Relaxed point defects in CaSnTe2 (P4/mmm)

Each is one defect in a periodic cell, named by the atoms that it adds and removes. Nearby atoms may have rearranged, and its site needn't be the most stable one. Unless it was free, the lattice is the bulk crystal's, which may come from another functional.

One interstitial H atom (Ca12HSn12Te24, charge +1), loosely relaxed in r2SCAN:
49
Lattice="-4.5139 -9.0277 -6.3983 4.5139 -9.0277 6.3983 -9.0277 4.5139 6.3983" pbc="T T T"
H -3.563 -10.269 -3.251
Te -4.711 -8.845 -3.187
Sn -6.963 -6.654 -3.173
Sn -2.257 -6.752 -3.137
Te -2.273 -11.294 -0.028
Ca -0.019 -9.03 0.018
Te -11.306 -6.772 0.039
Te -6.806 -6.769 -0.006
Te -2.279 -6.778 0.013
Ca -9.055 -4.519 0.042
Ca -4.535 -4.519 0.014
Ca -0.024 -4.513 0.018
Te -6.797 -2.263 0.002
Te -2.282 -2.256 0.009
Ca -0.012 -13.554 0.051
Ca -4.544 -9.018 0.051
Te -0.033 -13.557 3.226
Te -4.55 -13.526 3.212
Sn 2.235 -11.293 3.238
Te -8.976 -9.117 3.216
Te -4.52 -9.036 3.219
Te -0.021 -9.035 3.216
Sn -6.73 -6.76 3.246
Sn 2.2 -6.79 3.232
Te -9.055 -4.56 3.226
Te -4.533 -4.521 3.214
Te 0.008 -4.512 3.205
Sn -2.323 -2.27 3.233
Te -9.051 -0.005 3.217
Te -4.559 -0.006 3.21
Sn -6.746 -11.321 3.252
Sn -2.238 -11.262 3.271
Sn -11.009 -6.978 3.283
Sn -2.245 -6.758 3.255
Sn -6.792 -2.252 3.25
Te -6.793 -11.296 6.405
Ca -4.536 -9.029 6.412
Ca -0.028 -9.032 6.411
Ca 4.478 -9.023 6.364
Te -6.793 -6.778 6.404
Te -2.28 -6.774 6.417
Te 2.22 -6.76 6.407
Ca -4.535 -4.518 6.41
Ca -0.032 -4.511 6.376
Te -6.792 -2.26 6.402
Te -2.277 -2.254 6.411
Ca -4.538 -0.006 6.384
Sn -2.321 -6.779 9.65
Te -4.532 -4.522 9.605

One interstitial H atom (Ca12HSn12Te24, charge -1), loosely relaxed in r2SCAN:
49
Lattice="-4.5139 -9.0277 -6.3983 4.5139 -9.0277 6.3983 -9.0277 4.5139 6.3983" pbc="T T T"
Sn -2.292 -11.274 -3.218
Te -4.557 -9.018 -3.194
Sn -6.742 -6.731 -3.137
Ca -0.101 -13.495 -0.01
Ca -4.555 -8.989 0.014
Te -6.827 -6.735 0.031
Ca -4.5 -4.57 -0.016
Te -6.672 -2.277 -0.011
Te -2.299 -2.266 -0.003
Te -2.326 -11.267 0.054
Ca -0.012 -9.056 0.075
Te -2.247 -6.795 0.074
Te -11.298 -6.711 0.071
Ca -0.014 -4.503 0.092
Ca -9.098 -4.3 0.162
H -9.321 -2.269 1.49
Sn -10.728 -2.297 2.824
Sn -6.799 -11.271 3.121
Sn -2.29 -6.808 3.122
Te -0.006 -13.553 3.179
Sn -2.162 -11.353 3.193
Te -4.53 -9.082 3.248
Te -9.084 -9.015 3.174
Te -0.032 -9.017 3.239
Sn 2.27 -6.753 3.227
Te -4.551 -4.52 3.201
Sn -6.712 -2.269 3.211
Sn -2.201 -2.202 3.243
Te -4.534 0.008 3.218
Te -4.534 -13.509 3.264
Sn 2.246 -11.273 3.257
Sn -6.654 -6.863 3.275
Te -8.951 -4.69 3.332
Te -0.051 -4.532 3.257
Te -8.994 0.149 3.344
Te -7.051 -11.281 6.112
Te -2.301 -2.248 6.315
Ca 4.416 -9.056 6.398
Ca -0.026 -9.004 6.432
Te -6.765 -6.838 6.427
Te 2.19 -6.754 6.42
Ca -4.553 -4.543 6.393
Te -6.79 -2.26 6.42
Ca -4.559 0.039 6.399
Te -2.32 -6.806 6.48
Ca -0.068 -4.525 6.457
Ca -4.572 -9.258 6.558
Sn -2.212 -6.711 9.551
Te -4.565 -4.509 9.578

One interstitial H atom (Ca12HSn12Te24, atomic moments summing to 0.6 μB), loosely relaxed in r2SCAN:
49
Lattice="-4.5139 -9.0277 -6.3983 4.5139 -9.0277 6.3983 -9.0277 4.5139 6.3983" pbc="T T T"
H -3.397 -10.302 -3.275
Te -4.819 -8.752 -3.18
Sn -2.311 -6.77 -3.153
Sn -6.89 -6.673 -3.133
Ca -0.019 -13.555 0.026
Te -2.284 -11.288 -0.037
Ca -4.553 -9.015 0.014
Ca -0.031 -9.029 0.01
Te -6.812 -6.756 0.013
Te -2.288 -6.771 0.012
Ca -9.068 -4.512 0.03
Ca -4.541 -4.511 0.021
Ca -0.022 -4.516 0.016
Te -2.283 -2.257 0.013
Ca -0.033 0.004 0.02
Te -4.578 -13.51 3.212
Te -0.051 -13.533 3.222
Sn -6.757 -11.316 3.233
Sn 2.24 -11.289 3.237
Te -8.877 -9.204 3.216
Te -4.532 -9.012 3.212
Te -0.019 -9.032 3.211
Sn -6.755 -6.785 3.246
Sn -2.254 -6.76 3.25
Te -9.096 -4.559 3.221
Te -4.536 -4.519 3.217
Te 0.034 -4.511 3.208
Sn -2.288 -2.228 3.231
Te -9.058 -0.009 3.215
Te -4.553 -0.018 3.216
Sn -2.283 -11.278 3.259
Sn -11.073 -6.994 3.268
Sn 2.254 -6.786 3.254
Sn -6.806 -2.258 3.258
Te -6.797 -11.291 6.409
Te -2.286 -11.286 6.4
Ca -4.539 -9.029 6.413
Ca -0.027 -9.027 6.411
Te -6.797 -6.776 6.412
Te -2.283 -6.774 6.405
Te 2.222 -6.761 6.403
Ca -4.534 -4.52 6.413
Ca -0.028 -4.515 6.394
Te -6.793 -2.266 6.398
Te -2.275 -2.263 6.408
Ca -4.532 -0.013 6.406
Te -6.791 2.243 6.417
Te -4.525 -4.531 9.62
Sn -2.284 -6.761 9.659
